Relaxed structures: Cmcm SrSn(010) on P63mc AlN(11-20)

5 cells of SrSn(010) on 4 of AlN(11-20), with [100] along [0001]; the film is strained by −1.9% and −4.5% in the plane and +1.6% along its normal. The learned potential PET-MAD placed the film on the substrate, for up to three pairs of terminations. DFT then relaxed up to 6 Å on each side of the interface, with the rest of the substrate held and the rest of the film rigid, and the same atoms of each slab alone.

The interface (96 Al, 96 N, 20 Sn and 20 Sr atoms), relaxed in r2SCAN+rVV10:
232
Lattice="4.9718 0 0 0 21.4883 0 0 0 43.2" pbc="T T F"
N 3.107 0.896 7.186
N 0.623 4.478 7.187
N 3.107 6.269 7.186
N 0.623 9.85 7.187
N 3.107 11.641 7.186
N 0.623 15.223 7.187
N 3.107 17.013 7.186
N 0.623 20.595 7.187
Al 4.869 0.734 7.357
Al 2.385 4.64 7.354
Al 4.869 6.106 7.357
Al 2.385 10.012 7.354
Al 4.869 11.478 7.357
Al 2.385 15.384 7.354
Al 4.869 16.85 7.357
Al 2.385 20.756 7.354
N 0.591 1.79 8.707
Al 2.488 1.804 8.669
Al 0.001 3.568 8.668
N 3.077 3.582 8.705
N 0.591 7.162 8.707
Al 2.488 7.176 8.669
Al 0.001 8.94 8.668
N 3.077 8.954 8.705
N 0.591 12.534 8.707
Al 2.488 12.548 8.669
Al 0.001 14.312 8.668
N 3.077 14.327 8.705
N 0.591 17.906 8.707
Al 2.488 17.921 8.669
Al 0.001 19.684 8.668
N 3.077 19.699 8.705
N 3.063 0.905 10.262
Al 4.963 0.891 10.281
N 0.577 4.468 10.262
Al 2.478 4.482 10.28
N 3.063 6.277 10.262
Al 4.963 6.263 10.281
N 0.577 9.84 10.262
Al 2.478 9.854 10.28
N 3.063 11.649 10.262
Al 4.963 11.635 10.281
N 0.577 15.212 10.262
Al 2.478 15.226 10.28
N 3.063 17.021 10.262
Al 4.963 17.007 10.281
N 0.577 20.584 10.262
Al 2.478 20.598 10.28
N 0.582 1.79 11.815
Al 2.478 1.794 11.817
N 3.068 3.582 11.814
Al 4.963 3.579 11.816
N 0.582 7.162 11.815
Al 2.478 7.166 11.817
N 3.068 8.954 11.814
Al 4.963 8.951 11.816
N 0.582 12.534 11.815
Al 2.478 12.538 11.817
N 3.068 14.326 11.814
Al 4.963 14.323 11.816
N 0.582 17.906 11.815
Al 2.478 17.91 11.817
N 3.068 19.698 11.814
Al 4.963 19.695 11.816
N 3.066 0.895 13.363
Al 4.963 0.895 13.363
N 0.58 4.477 13.363
Al 2.478 4.477 13.363
N 3.066 6.267 13.363
Al 4.963 6.267 13.363
N 0.58 9.849 13.363
Al 2.478 9.849 13.363
N 3.066 11.639 13.363
Al 4.963 11.639 13.363
N 0.58 15.221 13.363
Al 2.478 15.221 13.363
N 3.066 17.012 13.363
Al 4.963 17.012 13.363
N 0.58 20.593 13.363
Al 2.478 20.593 13.363
N 0.58 1.791 14.914
Al 2.478 1.791 14.914
N 3.066 3.581 14.914
Al 4.963 3.581 14.914
N 0.58 7.163 14.914
Al 2.478 7.163 14.914
N 3.066 8.954 14.914
Al 4.963 8.954 14.914
N 0.58 12.535 14.914
Al 2.478 12.535 14.914
N 3.066 14.326 14.914
Al 4.963 14.326 14.914
N 0.58 17.907 14.914
Al 2.478 17.907 14.914
N 3.066 19.698 14.914
Al 4.963 19.698 14.914
N 3.066 0.895 16.465
Al 4.963 0.895 16.465
N 0.58 4.477 16.465
Al 2.478 4.477 16.465
N 3.066 6.267 16.465
Al 4.963 6.267 16.465
N 0.58 9.849 16.465
Al 2.478 9.849 16.465
N 3.066 11.639 16.465
Al 4.963 11.639 16.465
N 0.58 15.221 16.465
Al 2.478 15.221 16.465
N 3.066 17.012 16.465
Al 4.963 17.012 16.465
N 0.58 20.593 16.465
Al 2.478 20.593 16.465
N 0.58 1.791 18.016
Al 2.478 1.791 18.016
N 3.066 3.581 18.016
Al 4.963 3.581 18.016
N 0.58 7.163 18.016
Al 2.478 7.163 18.016
N 3.066 8.954 18.016
Al 4.963 8.954 18.016
N 0.58 12.535 18.016
Al 2.478 12.535 18.016
N 3.066 14.326 18.016
Al 4.963 14.326 18.016
N 0.58 17.907 18.016
Al 2.478 17.907 18.016
N 3.066 19.698 18.016
Al 4.963 19.698 18.016
N 0.585 4.48 19.548
N 0.586 20.599 19.547
N 3.063 0.898 19.582
Al 4.961 0.902 19.575
Al 2.482 4.476 19.574
N 3.067 6.268 19.573
Al 4.965 6.27 19.569
N 0.585 9.851 19.558
Al 2.482 9.853 19.572
N 3.067 11.649 19.583
Al 4.965 11.637 19.569
N 0.586 15.226 19.555
Al 2.483 15.223 19.572
N 3.062 17.019 19.586
Al 4.961 17.013 19.572
Al 2.482 20.595 19.574
N 0.568 1.778 21.139
N 3.069 3.577 21.124
Al 4.963 3.574 21.065
N 0.581 7.157 21.121
Al 2.483 7.165 21.132
Al 4.969 8.944 21.093
N 3.075 8.964 21.116
N 0.581 12.524 21.123
N 3.075 14.339 21.125
Al 4.969 14.311 21.072
N 0.569 17.895 21.137
N 3.067 19.703 21.133
Al 4.962 19.694 21.054
Al 2.473 1.783 21.154
Al 2.486 12.537 21.159
Al 2.476 17.906 21.161
N 0.611 4.501 22.599
N 0.624 9.838 22.643
N 0.612 15.195 22.642
N 0.594 20.595 22.621
N 3.05 0.88 22.729
Al 4.947 0.886 22.736
Al 2.494 4.459 22.728
N 3.069 6.244 22.696
Al 4.961 6.266 22.696
Al 2.515 9.863 22.718
Al 4.971 11.593 22.685
N 3.074 11.664 22.746
Al 2.502 15.24 22.717
N 3.055 17.032 22.75
Al 4.954 16.956 22.708
Al 2.48 20.591 22.734
Al 4.822 19.434 23.791
Al 4.878 3.442 23.876
Al 4.872 14.068 23.9
Al 4.938 8.821 24.029
N 3.157 8.899 24.149
N 0.572 1.821 24.235
N 3.129 3.517 24.211
N 0.596 7.135 24.22
Al 2.41 7.238 24.155
N 0.589 12.455 24.21
N 3.144 14.37 24.212
N 0.559 17.86 24.226
N 3.115 19.691 24.241
Al 2.397 1.824 24.256
Al 2.415 12.654 24.313
Al 2.389 17.979 24.328
Sr 4.749 11.398 26.495
Sr 4.458 15.806 26.528
Sr 4.75 6.999 26.67
Sr 4.402 19.948 26.732
Sr 4.569 2.685 26.758
Sn 2.018 0.636 27.329
Sn 2.166 4.957 27.366
Sn 2.193 9.205 27.379
Sn 2.137 13.444 27.352
Sn 1.966 17.782 27.396
Sn 2.173 2.739 29.316
Sn 2.14 11.363 29.334
Sn 2.228 15.66 29.308
Sn 2.227 19.959 29.307
Sn 2.115 7.058 29.364
Sr 4.658 0.603 30.049
Sr 4.623 4.906 30.019
Sr 4.613 9.221 29.993
Sr 4.649 13.512 29.959
Sr 4.668 17.79 30.035
Sr 2.148 2.76 32.758
Sr 2.148 7.058 32.758
Sr 2.148 11.356 32.758
Sr 2.148 15.653 32.758
Sr 2.148 19.951 32.758
Sn 4.632 0.612 33.504
Sn 4.632 4.91 33.504
Sn 4.632 9.207 33.504
Sn 4.632 13.505 33.504
Sn 4.632 17.803 33.504
Sn 4.636 2.761 35.476
Sn 4.636 7.059 35.476
Sn 4.636 11.356 35.476
Sn 4.636 15.654 35.476
Sn 4.636 19.952 35.476
Sr 2.153 0.612 36.041
Sr 2.153 4.909 36.041
Sr 2.153 9.207 36.041
Sr 2.153 13.505 36.041
Sr 2.153 17.802 36.041

The strained slab of Cmcm SrSn(010) alone (20 Sn and 20 Sr atoms), relaxed in r2SCAN+rVV10:
40
Lattice="4.9718 0 0 0 21.4883 0 0 0 22.4" pbc="T T F"
Sr 4.66 2.718 6.562
Sr 4.66 7.016 6.562
Sr 4.66 11.313 6.562
Sr 4.66 15.611 6.562
Sr 4.66 19.909 6.562
Sn 2.172 0.57 7.131
Sn 2.172 4.868 7.131
Sn 2.172 9.166 7.131
Sn 2.172 13.463 7.131
Sn 2.172 17.761 7.131
Sn 2.167 2.72 9.105
Sn 2.167 7.018 9.105
Sn 2.167 11.315 9.105
Sn 2.167 15.613 9.105
Sn 2.167 19.911 9.105
Sr 4.654 0.569 9.852
Sr 4.654 4.867 9.852
Sr 4.654 9.165 9.852
Sr 4.654 13.462 9.852
Sr 4.654 17.76 9.852
Sr 2.168 2.711 12.554
Sr 2.168 7.008 12.554
Sr 2.168 11.306 12.554
Sr 2.168 15.604 12.554
Sr 2.168 19.901 12.554
Sn 4.652 0.562 13.3
Sn 4.652 4.86 13.3
Sn 4.652 9.157 13.3
Sn 4.652 13.455 13.3
Sn 4.652 17.753 13.3
Sn 4.656 2.711 15.272
Sn 4.656 7.009 15.272
Sn 4.656 11.306 15.272
Sn 4.656 15.604 15.272
Sn 4.656 19.902 15.272
Sr 2.173 0.562 15.838
Sr 2.173 4.859 15.838
Sr 2.173 9.157 15.838
Sr 2.173 13.455 15.838
Sr 2.173 17.752 15.838
